Relaxed point defects in ThLa7Sc8O24 (Pm)

Each is one defect in a periodic cell, named by the atoms that it adds and removes. Nearby atoms may have rearranged, and its site needn't be the most stable one. Unless it was free, the lattice is the bulk crystal's, which may come from another functional.

One O vacancy (La14O47Sc16Th2, net moment 0.7 μB), relaxed in r2SCAN:
79
Lattice="-7.9353 0 -8.1177 8.1254 -8.0841 -0.0057 -15.8706 -16.1681 -16.2354" pbc="T T T"
La -17.567 -20.219 -22.494
O -15.32 -21.825 -22.326
O -20.179 -17.769 -22.329
O -12.277 -20.205 -20.553
Sc -11.716 -22.226 -20.293
Sc -15.77 -18.183 -20.32
O -19.312 -16.16 -20.032
O -13.75 -17.672 -19.869
La -17.73 -12.123 -18.514
La -13.558 -20.245 -18.377
O -11.388 -21.804 -18.266
O -11.356 -18.605 -18.271
O -16.149 -17.664 -18.286
O -16.135 -14.634 -18.267
Th -14.102 -16.175 -18.102
O -12.152 -16.157 -16.83
O -13.851 -18.502 -16.726
O -13.838 -13.77 -16.66
O -8.284 -20.208 -16.511
Sc -7.767 -22.216 -16.23
Sc -11.827 -18.185 -16.247
Sc -7.766 -18.201 -16.229
Sc -11.803 -14.142 -16.24
O -15.313 -16.159 -16.007
O -9.794 -17.74 -15.873
O -9.785 -14.57 -15.854
O -11.574 -12.12 -15.73
La -9.573 -12.159 -14.38
La -13.726 -12.123 -14.436
O -7.394 -18.6 -14.211
O -12.242 -14.55 -14.209
O -7.418 -13.708 -14.188
O -12.246 -9.684 -14.207
La -10.053 -16.155 -14.052
La -5.9 -16.133 -14.02
O -8.07 -16.156 -12.738
O -9.868 -10.552 -12.558
O -9.863 -13.722 -12.533
O -4.253 -12.134 -12.375
Sc -3.781 -18.185 -12.17
Sc -7.837 -14.138 -12.191
Sc -7.861 -10.115 -12.204
Sc -11.884 -6.079 -12.16
O -11.343 -8.094 -11.901
O -5.814 -9.653 -11.773
O -5.801 -14.603 -11.708
O -7.563 -12.122 -11.647
La -9.785 -4.033 -10.41
La -5.609 -12.132 -10.285
O -8.214 -9.631 -10.159
O -8.188 -6.549 -10.167
O -3.388 -13.75 -10.134
O -3.426 -10.499 -10.148
Th -6.164 -8.11 -10.014
La -1.944 -16.147 -9.894
O -4.244 -8.086 -8.698
O -5.91 -10.491 -8.539
O -0.299 -12.118 -8.446
Sc -3.883 -10.101 -8.121
Sc 0.172 -10.11 -8.134
Sc -3.946 -6.05 -8.111
Sc -7.876 -6.033 -8.117
O -7.382 -8.087 -7.906
O -1.862 -9.65 -7.776
O -1.858 -6.491 -7.756
O -3.674 -4.023 -7.612
La -5.784 -3.987 -6.232
O 0.497 -10.502 -6.109
O -4.266 -6.495 -6.061
La -2.13 -8.076 -5.937
La 2.026 -8.072 -5.867
O -0.145 -8.085 -4.598
O -1.913 -5.637 -4.438
O -1.918 -2.434 -4.447
Sc 0.099 -6.054 -4.075
Sc -3.952 -2.007 -4.053
O 2.124 -6.549 -3.647
O 0.367 -4.032 -3.528
La 5.947 -8.048 -1.772
